Relaxed structures: P-3m1 CaMg2Bi2(0001) on P-4m2 InGaAs2(001) [zincblende (100)]

5 cells of CaMg2Bi2(0001) on 6 of InGaAs2(001), with [1-100] along [010]; the film is strained by +4.7% and +0.7% in the plane and −1.6% along its normal. The learned potential PET-MAD placed the film on the substrate, for up to three pairs of terminations. DFT then relaxed up to 6 Å on each side of the interface, with the rest of the substrate held and the rest of the film rigid, and the same atoms of each slab alone.

The interface (48 As, 30 Bi, 15 Ca, 24 Ga, 24 In and 30 Mg atoms), relaxed in r2SCAN+rVV10:
171
Lattice="0 8.2574 0 -12.3861 -4.1287 0 0 0 57.6" pbc="T T F"
In -8.258 0.005 6.972
In 0 0.005 6.972
In -4.129 4.134 6.972
As -8.255 -2.465 7.224
As -12.384 1.664 7.224
As -4.127 1.664 7.224
As -8.257 2.473 7.222
As 0.001 2.473 7.222
As -4.128 6.602 7.222
Ga -10.323 -2.066 8.673
Ga -6.193 -2.065 8.673
Ga -10.322 2.064 8.673
Ga -6.194 2.063 8.673
Ga -2.065 2.064 8.673
Ga -2.065 6.191 8.673
As -10.309 -0.001 10.069
As -6.205 -0.002 10.071
As -2.051 -0.001 10.069
As -10.333 4.127 10.071
As -6.18 4.128 10.069
As -2.076 4.127 10.071
In -8.257 0 11.668
In -4.129 0 11.668
In 0 0 11.668
In -8.257 4.129 11.668
In -4.129 4.129 11.668
In 0 4.129 11.668
As -8.257 -2.064 13.269
As -8.257 2.064 13.269
As -4.129 2.064 13.269
As 0 2.064 13.269
As -4.129 6.193 13.269
As 0 6.193 13.269
Ga -10.322 -2.064 14.632
Ga -6.193 -2.064 14.632
Ga -10.322 2.064 14.632
Ga -6.193 2.064 14.632
Ga -2.064 2.064 14.632
Ga -2.064 6.193 14.632
As -10.322 0 15.995
As -6.193 0 15.995
As -2.064 0 15.995
As -10.322 4.129 15.995
As -6.193 4.129 15.995
As -2.064 4.129 15.995
In -8.257 0 17.597
In -4.129 0 17.597
In 0 0 17.597
In -8.257 4.129 17.597
In -4.129 4.129 17.597
In 0 4.129 17.597
As -8.257 -2.064 19.198
As -8.257 2.064 19.198
As -4.129 2.064 19.198
As 0 2.064 19.198
As -4.129 6.193 19.198
As 0 6.193 19.198
Ga -10.322 -2.064 20.561
Ga -6.193 -2.064 20.561
Ga -10.322 2.064 20.561
Ga -6.193 2.064 20.561
Ga -2.064 2.064 20.561
Ga -2.064 6.193 20.561
As -10.322 0 21.924
As -6.193 0 21.924
As -2.064 0 21.924
As -10.322 4.129 21.924
As -6.193 4.129 21.924
As -2.064 4.129 21.924
In -8.257 0 23.526
In -4.129 0 23.526
In 0 0 23.526
In -8.257 4.129 23.526
In -4.129 4.129 23.526
In 0 4.129 23.526
As -12.363 2.055 25.096
As -8.237 2.088 25.097
As -4.152 2.063 25.082
As -0.035 2.066 25.124
As -8.265 -2.073 25.168
As -4.096 6.19 25.165
Ga -10.3 2.043 26.433
Ga -10.377 -1.989 26.517
Ga -6.173 -2.011 26.545
Ga -2.135 1.953 26.454
Ga -6.174 2.072 26.457
Ga -1.983 6.114 26.508
As -10.659 4.11 27.798
As -2.001 -0.052 27.908
As -10.144 0.069 27.898
As -6.385 0.081 27.862
As -2.053 4.018 27.87
As -5.893 4.107 27.921
In -8.326 3.755 28.748
In -4.265 0.073 29.345
In -12.259 0.27 29.395
Mg -8.23 -0.277 29.695
Mg -1.188 1.552 29.744
Mg -3.552 4.904 29.733
Mg -11.141 3.579 30.345
Mg -6.02 3.517 30.63
Bi -5.849 -1.868 31.246
Bi -11.129 -1.894 31.287
Bi -8.543 2.219 31.325
Bi -1.145 6.298 31.266
Bi -3.569 2.164 31.376
Ca -8.52 5.06 33.032
Ca -11.142 0.804 33.1
Ca -5.973 0.774 33.149
Ca -1.047 0.824 33.212
Ca -3.531 4.991 33.241
Bi -8.517 -0.515 34.9
Bi -10.962 3.595 34.928
Bi -6.043 3.598 34.922
Bi -3.537 -0.53 34.966
Bi -1.091 3.586 34.979
Mg -10.984 -1.877 35.905
Mg -6.03 -1.877 35.905
Mg -8.507 2.251 35.905
Mg -3.553 2.251 35.905
Mg -1.075 6.38 35.905
Mg -8.507 -0.541 37.901
Mg -3.553 -0.541 37.901
Mg -10.984 3.588 37.901
Mg -6.03 3.588 37.901
Mg -1.075 3.588 37.901
Bi -10.985 -1.891 38.853
Bi -6.03 -1.891 38.853
Bi -8.508 2.238 38.853
Bi -3.553 2.238 38.853
Bi -1.076 6.366 38.853
Ca -10.984 0.855 40.668
Ca -6.03 0.855 40.668
Ca -1.076 0.855 40.668
Ca -8.507 4.984 40.668
Ca -3.553 4.984 40.668
Bi -8.508 -0.526 42.483
Bi -3.553 -0.526 42.483
Bi -10.985 3.602 42.483
Bi -6.031 3.602 42.483
Bi -1.076 3.602 42.483
Mg -10.984 -1.877 43.433
Mg -6.03 -1.877 43.433
Mg -8.507 2.251 43.433
Mg -3.553 2.251 43.433
Mg -1.075 6.38 43.433
Mg -8.507 -0.541 45.43
Mg -3.553 -0.541 45.43
Mg -10.984 3.588 45.43
Mg -6.03 3.588 45.43
Mg -1.075 3.588 45.43
Bi -10.985 -1.891 46.381
Bi -6.03 -1.891 46.381
Bi -8.508 2.238 46.381
Bi -3.553 2.238 46.381
Bi -1.076 6.366 46.381
Ca -10.98 0.863 48.194
Ca -6.026 0.863 48.194
Ca -1.071 0.863 48.194
Ca -8.503 4.992 48.194
Ca -3.549 4.992 48.194
Bi -8.507 -0.537 50.126
Bi -3.553 -0.537 50.126
Bi -10.984 3.592 50.126
Bi -6.03 3.591 50.126
Bi -1.075 3.591 50.126
Mg -10.985 -1.884 50.639
Mg -6.03 -1.884 50.639
Mg -8.508 2.245 50.639
Mg -3.553 2.245 50.639
Mg -1.076 6.374 50.639

The strained slab of P-3m1 CaMg2Bi2(0001) alone (30 Bi, 15 Ca and 30 Mg atoms), relaxed in r2SCAN+rVV10:
75
Lattice="0 8.2574 0 -12.3861 -4.1287 0 0 0 33.6" pbc="T T F"
Mg -8.504 -0.536 6.783
Mg -3.55 -0.536 6.784
Mg -10.982 3.592 6.783
Mg -6.027 3.593 6.782
Mg -1.072 3.592 6.782
Bi -10.982 -1.88 7.328
Bi -6.027 -1.88 7.329
Bi -8.504 2.249 7.329
Bi -3.55 2.249 7.328
Bi -1.073 6.377 7.329
Ca -10.98 0.836 9.29
Ca -6.025 0.838 9.29
Ca -1.069 0.837 9.29
Ca -8.501 4.966 9.29
Ca -3.547 4.966 9.29
Bi -8.501 -0.535 11.081
Bi -3.546 -0.535 11.081
Bi -10.977 3.594 11.081
Bi -6.023 3.594 11.081
Bi -1.069 3.594 11.081
Mg -10.977 -1.881 12.042
Mg -6.022 -1.881 12.042
Mg -8.5 2.248 12.042
Mg -3.545 2.248 12.042
Mg -1.068 6.376 12.042
Mg -8.5 -0.545 14.039
Mg -3.545 -0.545 14.039
Mg -10.977 3.584 14.039
Mg -6.022 3.584 14.039
Mg -1.068 3.584 14.039
Bi -10.978 -1.895 14.99
Bi -6.023 -1.895 14.99
Bi -8.501 2.234 14.99
Bi -3.546 2.234 14.99
Bi -1.069 6.362 14.99
Ca -10.977 0.851 16.805
Ca -6.023 0.852 16.805
Ca -1.068 0.852 16.805
Ca -8.5 4.98 16.805
Ca -3.546 4.98 16.805
Bi -8.501 -0.53 18.62
Bi -3.546 -0.53 18.62
Bi -10.978 3.599 18.62
Bi -6.023 3.599 18.62
Bi -1.069 3.599 18.62
Mg -10.977 -1.881 19.571
Mg -6.022 -1.881 19.571
Mg -8.5 2.248 19.571
Mg -3.545 2.248 19.571
Mg -1.068 6.376 19.571
Mg -8.5 -0.545 21.567
Mg -3.545 -0.545 21.567
Mg -10.977 3.584 21.567
Mg -6.022 3.584 21.567
Mg -1.068 3.584 21.567
Bi -10.978 -1.895 22.518
Bi -6.023 -1.895 22.518
Bi -8.501 2.234 22.518
Bi -3.546 2.234 22.518
Bi -1.069 6.362 22.518
Ca -10.973 0.859 24.331
Ca -6.018 0.859 24.331
Ca -1.064 0.859 24.331
Ca -8.496 4.988 24.331
Ca -3.541 4.988 24.331
Bi -8.5 -0.541 26.264
Bi -3.546 -0.541 26.264
Bi -10.977 3.588 26.264
Bi -6.023 3.588 26.264
Bi -1.068 3.588 26.264
Mg -10.978 -1.888 26.776
Mg -6.023 -1.888 26.776
Mg -8.5 2.241 26.776
Mg -3.546 2.241 26.776
Mg -1.069 6.37 26.776

The interface (48 As, 30 Bi, 15 Ca, 24 Ga, 24 In and 30 Mg atoms), relaxed in r2SCAN+rVV10:
171
Lattice="0 8.2574 0 -12.3861 -4.1287 0 0 0 57.6" pbc="T T F"
Ga -10.321 -2.069 6.941
Ga -6.193 2.06 6.941
Ga -2.064 6.188 6.941
As -6.195 -0.236 6.973
As -10.326 0.227 6.972
As -2.068 0.227 6.972
As -10.323 3.893 6.973
As -2.066 3.893 6.973
As -6.197 4.356 6.972
In -8.26 -0.004 8.66
In -4.131 -0.006 8.663
In -8.26 4.122 8.663
In -4.131 4.124 8.66
In -0.003 4.122 8.663
In -0.003 8.253 8.66
As -8.253 -2.068 10.282
As -12.382 2.06 10.282
As -8.26 2.058 10.281
As -4.124 2.06 10.282
As -0.003 2.058 10.281
As -4.132 6.186 10.281
Ga -10.322 -2.064 11.635
Ga -6.193 -2.064 11.635
Ga -10.322 2.064 11.635
Ga -6.193 2.064 11.635
Ga -2.064 2.064 11.635
Ga -2.064 6.193 11.635
As -10.322 0 12.998
As -6.193 0 12.998
As -2.064 0 12.998
As -10.322 4.129 12.998
As -6.193 4.129 12.998
As -2.064 4.129 12.998
In -8.257 0 14.599
In -4.129 0 14.599
In 0 0 14.599
In -8.257 4.129 14.599
In -4.129 4.129 14.599
In 0 4.129 14.599
As -8.257 -2.064 16.201
As -8.257 2.064 16.201
As -4.129 2.064 16.201
As 0 2.064 16.201
As -4.129 6.193 16.201
As 0 6.193 16.201
Ga -10.322 -2.064 17.564
Ga -6.193 -2.064 17.564
Ga -10.322 2.064 17.564
Ga -6.193 2.064 17.564
Ga -2.064 2.064 17.564
Ga -2.064 6.193 17.564
As -10.322 0 18.927
As -6.193 0 18.927
As -2.064 0 18.927
As -10.322 4.129 18.927
As -6.193 4.129 18.927
As -2.064 4.129 18.927
In -8.257 0 20.528
In -4.129 0 20.528
In 0 0 20.528
In -8.257 4.129 20.528
In -4.129 4.129 20.528
In 0 4.129 20.528
As -8.257 -2.064 22.13
As -8.257 2.064 22.13
As -4.129 2.064 22.13
As 0 2.064 22.13
As -4.129 6.193 22.13
As 0 6.193 22.13
Ga -10.322 -2.064 23.493
Ga -6.193 -2.064 23.493
Ga -10.322 2.064 23.493
Ga -6.193 2.064 23.493
Ga -2.064 2.064 23.493
Ga -2.064 6.193 23.493
As -10.322 0.007 24.792
As -6.223 0.001 24.822
As -2.033 4.129 24.823
As -2.102 -0.01 24.897
As -10.322 4.142 24.89
As -6.156 4.119 24.898
In -12.352 -0.012 26.396
In -8.29 -0.008 26.394
In -4.231 -0.115 26.469
In -0.024 0.101 26.499
In -4.027 4.016 26.469
In -8.235 4.228 26.5
As -8.11 2.058 27.991
As -0.15 6.186 27.987
As -12.23 -1.96 28.1
As -8.42 -1.957 28.095
As -4.055 1.948 28.191
As -4.206 6.076 28.194
Ga -10.325 1.634 28.819
Ga -6.405 -1.81 29.433
Ga -1.86 2.316 29.438
Mg -3.139 -0.348 29.739
Mg -5.14 3.772 29.734
Mg -10.322 -2.392 29.881
Mg -7.702 1.575 30.521
Mg -0.575 5.704 30.514
Bi -10.331 0.27 31.271
Bi -0.639 0.258 31.299
Bi -7.639 4.389 31.298
Bi -5.493 -0.055 31.4
Bi -2.784 4.075 31.397
Ca -10.332 3.004 33.044
Ca -7.82 -1.278 33.204
Ca -5.362 2.878 33.229
Ca -0.457 2.851 33.2
Ca -2.912 7.006 33.23
Bi -10.331 -2.605 34.945
Bi -7.874 1.525 34.956
Bi -2.913 1.501 35.006
Bi -5.363 5.63 35.006
Bi -0.402 5.653 34.956
Mg -10.331 0.168 35.942
Mg -5.377 0.168 35.942
Mg -0.422 0.168 35.942
Mg -7.854 4.296 35.942
Mg -2.899 4.296 35.942
Mg -10.331 -2.625 37.938
Mg -7.854 1.504 37.938
Mg -2.899 1.504 37.938
Mg -5.377 5.633 37.938
Mg -0.422 5.633 37.938
Bi -10.332 0.154 38.889
Bi -5.377 0.154 38.889
Bi -0.423 0.154 38.889
Bi -7.855 4.283 38.889
Bi -2.9 4.282 38.889
Ca -7.854 -1.229 40.705
Ca -10.331 2.9 40.705
Ca -5.377 2.9 40.705
Ca -0.422 2.9 40.705
Ca -2.9 7.029 40.705
Bi -10.332 -2.61 42.519
Bi -7.855 1.519 42.519
Bi -2.9 1.519 42.519
Bi -5.378 5.647 42.519
Bi -0.423 5.647 42.519
Mg -10.331 0.168 43.47
Mg -5.377 0.168 43.47
Mg -0.422 0.168 43.47
Mg -7.854 4.296 43.47
Mg -2.899 4.296 43.47
Mg -10.331 -2.625 45.466
Mg -7.854 1.504 45.466
Mg -2.899 1.504 45.466
Mg -5.377 5.633 45.466
Mg -0.422 5.633 45.466
Bi -10.332 0.154 46.417
Bi -5.377 0.154 46.417
Bi -0.423 0.154 46.417
Bi -7.855 4.283 46.417
Bi -2.9 4.282 46.417
Ca -7.85 -1.221 48.231
Ca -10.327 2.908 48.231
Ca -5.373 2.908 48.231
Ca -0.418 2.908 48.231
Ca -2.895 7.036 48.231
Bi -10.331 -2.621 50.163
Bi -7.854 1.508 50.163
Bi -2.9 1.508 50.163
Bi -5.377 5.636 50.163
Bi -0.422 5.636 50.163
Mg -10.332 0.161 50.676
Mg -5.377 0.161 50.676
Mg -0.423 0.161 50.676
Mg -7.855 4.29 50.676
Mg -2.9 4.29 50.676
